Relaxed point defects in Ti2Mo2C3 (C2/m)

Each is one defect in a periodic cell, named by the atoms that it adds and removes. Nearby atoms may have rearranged, and its site needn't be the most stable one. Unless it was free, the lattice is the bulk crystal's, which may come from another functional.

S in place of one C atom (C29Mo20STi20), relaxed in r2SCAN:
70
Lattice="-3.9902 7.6135 -5.1631 -3.9902 -7.6135 -5.1631 -10.0712 0 0.0068" pbc="T T T"
Ti -14.387 0 -9.688
C -10.771 0 -9.052
C -15.759 -1.545 -9.046
C -15.759 1.545 -9.046
Mo -12.075 -1.523 -8.443
Mo -12.075 1.523 -8.443
Mo -6.896 0 -8.315
Mo -15.026 -4.564 -7.027
Mo -9.975 -3.04 -7.036
Mo -15 -1.536 -7.018
Mo -9.984 0 -7.033
Mo -15 1.536 -7.018
Mo -9.975 3.04 -7.036
Mo -15.026 4.564 -7.027
C -11.256 -4.537 -6.434
C -6.249 -3.042 -6.426
C -11.289 -1.521 -6.432
C -6.223 0 -6.372
C -11.289 1.521 -6.432
C -6.249 3.042 -6.426
C -11.256 4.537 -6.434
Ti -12.57 -6.001 -5.829
Ti -7.652 -4.554 -5.809
Ti -12.666 -3.037 -5.801
Ti -7.632 -1.523 -5.783
Ti -12.671 0 -5.81
Ti -7.632 1.523 -5.783
Ti -12.666 3.037 -5.801
Ti -7.652 4.554 -5.809
Ti -12.57 6.001 -5.829
C -9.026 -6.084 -5.16
C -3.99 -4.571 -5.163
C -9.026 -3.031 -5.16
C -3.99 -1.53 -5.163
C -9.026 0 -5.16
C -3.99 1.53 -5.163
C -9.026 3.031 -5.16
C -3.99 4.571 -5.163
C -9.026 6.084 -5.16
Ti -5.482 -6.001 -4.491
Ti -10.399 -4.554 -4.511
Ti -5.385 -3.037 -4.518
Ti -10.42 -1.523 -4.536
Ti -5.38 0 -4.509
Ti -10.42 1.523 -4.536
Ti -5.385 3.037 -4.518
Ti -10.399 4.554 -4.511
Ti -5.482 6.001 -4.491
C -6.795 -4.537 -3.885
C -11.803 -3.042 -3.893
C -6.763 -1.521 -3.888
C -11.829 0 -3.947
C -6.763 1.521 -3.888
C -11.803 3.042 -3.893
C -6.795 4.537 -3.885
Mo -3.026 -4.564 -3.292
Mo -8.077 -3.04 -3.283
Mo -3.051 -1.536 -3.301
Mo -8.067 0 -3.286
Mo -3.051 1.536 -3.301
Mo -8.077 3.04 -3.283
Mo -3.026 4.564 -3.292
Mo -11.155 0 -2.004
Mo -5.976 -1.523 -1.876
Mo -5.976 1.523 -1.876
C -2.293 -1.545 -1.273
C -7.28 0 -1.268
C -2.293 1.545 -1.273
Ti -3.665 0 -0.631
S 0 0 0
